Relaxed surfaces of Pb2Te5Ge3 (R3m)

Miller indices refer to the conventional cell with roughly a = 4.3 Å, c = 55.4 Å. A slab's termination, or an adsorbate's site, needn't be the most stable one. Unless it was free, the lattice is the bulk crystal's, which may come from another functional.

A (1 0 -1 10) slab (12 Ge, 8 Pb and 20 Te atoms), relaxed in r2SCAN+rVV10 with the first 20 atoms held:
40
Lattice="4.3207 0 0 0 22.2226 0 0 0 24.0868" pbc="T T F"
Pb 2.16 6.947 10.332
Te 0 9.147 10.347
Ge 2.16 11.428 10.307
Te 0 0.143 10.424
Ge 2.16 2.421 10.387
Pb 2.16 20.168 10.408
Te 0 13.335 10.52
Ge 2.16 15.638 10.466
Te 0 4.32 10.606
Te 0 17.54 10.683
Pb 0 9.047 13.429
Te 2.16 11.247 13.443
Ge 0 13.528 13.404
Pb 0 0.045 13.505
Te 2.16 2.243 13.521
Ge 0 4.521 13.484
Te 2.16 15.435 13.617
Ge 0 17.738 13.563
Te 2.16 6.42 13.703
Te 2.16 19.64 13.78
Te 2.16 6.894 7.259
Te 2.16 20.105 7.332
Te 2.16 2.102 7.511
Pb 0 4.764 7.504
Te 2.16 11.181 7.453
Ge 0 9.36 7.584
Te 2.16 15.357 7.585
Pb 0 17.976 7.588
Ge 0 0.29 7.654
Ge 0 13.557 7.753
Te 0 13.413 16.338
Ge 2.16 6.807 16.443
Ge 2.16 15.754 16.369
Te 0 4.444 16.456
Pb 2.16 11.304 16.491
Te 0 17.559 16.459
Ge 2.16 19.997 16.52
Pb 2.16 2.341 16.574
Te 0 8.633 16.574
Te 0 21.816 16.649

A (11-20) slab (15 Ge, 10 Pb and 25 Te atoms), relaxed in r2SCAN+rVV10:
50
Lattice="7.4837 0 0 2.4946 18.3922 0 0 0 23.0614" pbc="T T F"
Te 2.364 1.847 7.159
Te 7.402 5.225 7.197
Te 4.875 9.365 7.203
Pb 0.041 0.065 7.285
Pb 2.584 7.545 7.256
Te 7.397 16.117 7.252
Ge 5.177 3.805 7.448
Te 2.398 12.748 7.354
Ge 7.68 11.288 7.518
Ge 5.211 14.697 7.516
Ge 1.247 3.6 9.086
Ge 3.779 11.061 9.201
Ge 8.745 14.552 9.239
Te 6.142 1.951 9.34
Te 3.627 5.333 9.265
Pb 6.206 7.414 9.263
Te 8.668 9.375 9.326
Te 3.623 16.272 9.286
Pb 6.182 18.377 9.264
Te 6.176 12.801 9.409
Pb 0.109 0.048 11.531
Te 2.405 1.842 11.531
Ge 5.196 3.878 11.531
Te 7.408 5.267 11.531
Pb 2.604 7.5 11.531
Te 4.913 9.286 11.531
Ge 7.739 11.316 11.531
Te 2.403 12.785 11.531
Ge 5.239 14.74 11.531
Te 7.396 16.209 11.531
Te 6.142 1.951 13.722
Te 8.668 9.375 13.735
Te 6.176 12.801 13.653
Te 3.627 5.333 13.797
Pb 6.206 7.414 13.798
Ge 8.745 14.552 13.822
Te 3.623 16.272 13.775
Pb 6.182 18.377 13.798
Ge 3.779 11.061 13.861
Ge 1.247 3.6 13.976
Ge 7.68 11.288 15.543
Ge 5.211 14.697 15.546
Ge 5.177 3.805 15.613
Te 2.398 12.748 15.707
Pb 0.041 0.065 15.777
Pb 2.584 7.545 15.805
Te 7.397 16.117 15.81
Te 2.364 1.847 15.903
Te 7.402 5.225 15.865
Te 4.875 9.365 15.859

A (10-17) slab (24 Ge, 16 Pb and 40 Te atoms), relaxed in r2SCAN+rVV10 with the first 28 atoms held:
80
Lattice="8.6414 0 0 -2.1604 20.3593 0 0 0 27.9412" pbc="T T F"
Te 0 17.77 11.892
Te 4.321 17.77 11.892
Pb 0 0.049 12.02
Pb 4.321 0.049 12.02
Te 2.16 2.219 12.37
Te 6.481 2.219 12.37
Ge 0 4.476 12.68
Ge 4.321 4.476 12.68
Te 2.16 6.32 13.185
Te 6.481 6.32 13.185
Pb 0 8.958 13.314
Pb 4.321 8.958 13.314
Te 2.16 11.13 13.663
Te 6.481 11.13 13.663
Ge 0 13.391 13.971
Ge 4.321 13.391 13.971
Te 2.16 15.243 14.472
Te 6.481 15.243 14.472
Ge 0 17.527 14.768
Ge 4.321 17.527 14.768
Te 2.16 19.374 15.272
Te 6.481 19.374 15.272
Pb 2.16 1.654 15.4
Pb 6.481 1.654 15.4
Te 0 3.824 15.751
Te 4.321 3.824 15.751
Ge 2.16 6.081 16.06
Ge 6.481 6.081 16.06
Ge 0.002 10.27 7.547
Te 2.075 11.997 7.777
Te 6.566 11.995 7.778
Ge -0.009 13.934 8.27
Ge 4.323 14.405 8.378
Te 2.159 16.114 8.54
Te 6.487 16.107 8.54
Pb 4.312 18.545 8.879
Pb 0.004 18.648 8.91
Te -0.011 0.473 8.992
Te 4.335 0.459 8.994
Ge 2.128 2.681 9.647
Ge 6.499 2.722 9.656
Te 0.006 4.58 9.804
Te 4.314 4.572 9.794
Pb 2.214 7.125 10.17
Pb 6.422 7.114 10.168
Te -0.003 9.337 10.208
Te 4.325 9.35 10.211
Ge 2.191 11.66 10.534
Ge 6.446 11.659 10.539
Te 4.319 13.543 11.014
Te 0.001 13.562 11.043
Ge 2.108 15.884 11.372
Ge 6.531 15.886 11.37
Te 0 7.966 16.426
Te 4.321 7.969 16.454
Pb 2.187 10.597 16.782
Pb 6.454 10.597 16.783
Te 0 12.782 17.044
Te 4.32 12.768 17.021
Ge 2.067 15.074 17.513
Ge 6.575 15.075 17.512
Te 0 16.929 17.663
Te 4.321 16.866 17.733
Ge 6.482 19.35 18.049
Ge 2.16 19.352 18.048
Te 2.16 0.763 18.466
Te 6.482 0.766 18.466
Pb 0 3.49 18.768
Pb 4.32 3.494 18.771
Te 2.161 5.616 18.992
Te 6.481 5.614 18.99
Ge 0 7.916 19.231
Ge 4.318 7.887 19.226
Te 2.152 9.678 19.861
Te 6.489 9.678 19.861
Pb -0.002 12.131 19.97
Pb 4.321 12.399 20.04
Te 2.126 14.554 20.374
Te 6.516 14.554 20.374
Ge 4.321 16.206 20.394

A (10-14) slab (18 Ge, 12 Pb and 30 Te atoms), relaxed in r2SCAN+rVV10 with the first 24 atoms held:
60
Lattice="8.6414 0 0 0 19.0568 0 0 0 25.3088" pbc="T T F"
Ge 2.16 11.857 10.821
Ge 6.481 11.857 10.821
Te 2.16 2.126 10.876
Te 6.481 2.126 10.876
Ge 0 4.292 11.581
Ge 4.321 4.292 11.581
Te 0 13.591 11.643
Te 4.321 13.591 11.643
Ge 2.16 15.786 12.34
Ge 6.481 15.786 12.34
Te 2.16 6.018 12.405
Te 6.481 6.018 12.405
Pb 0 8.59 13
Pb 4.321 8.59 13
Te 0 17.515 13.164
Te 4.321 17.515 13.164
Te 2.16 10.666 13.729
Te 6.481 10.666 13.729
Pb 2.16 1.032 13.758
Pb 6.481 1.032 13.758
Ge 0 12.836 14.433
Ge 4.321 12.836 14.433
Te 0 3.106 14.487
Te 4.321 3.106 14.487
Te 0.025 1.17 7.236
Ge 8.641 11.016 7.639
Te 2.093 12.701 8.146
Ge 6.777 2.969 8.235
Te 6.539 12.686 8.153
Ge 1.876 3.008 8.253
Te 8.617 4.951 8.768
Te 4.343 5.085 8.886
Ge 0.004 14.414 8.967
Ge 4.315 14.875 9.172
Te 6.469 16.616 9.536
Pb 2.28 7.312 9.627
Pb 6.324 7.409 9.569
Te 2.147 16.609 9.625
Pb 0.001 19.05 9.992
Te 4.31 9.646 10.068
Te 8.626 9.719 10.071
Pb 4.372 18.771 10.247
Te 2.153 14.562 15.13
Te 6.441 14.646 15.12
Ge 6.466 5.569 15.209
Ge 2.162 5.325 15.562
Ge 4.667 16.711 15.82
Ge 8.602 16.95 15.841
Te 8.623 7.18 15.978
Te 4.342 7.134 16.051
Pb 6.472 9.596 16.528
Pb 2.165 9.805 16.643
Te 6.492 18.54 16.643
Te 2.09 18.8 16.776
Pb 0.157 2.07 17.325
Pb 4.119 2.056 17.288
Te 4.349 11.884 17.266
Te 8.6 11.857 17.276
Ge 2.146 13.47 17.639
Te 2.154 4.192 18.106
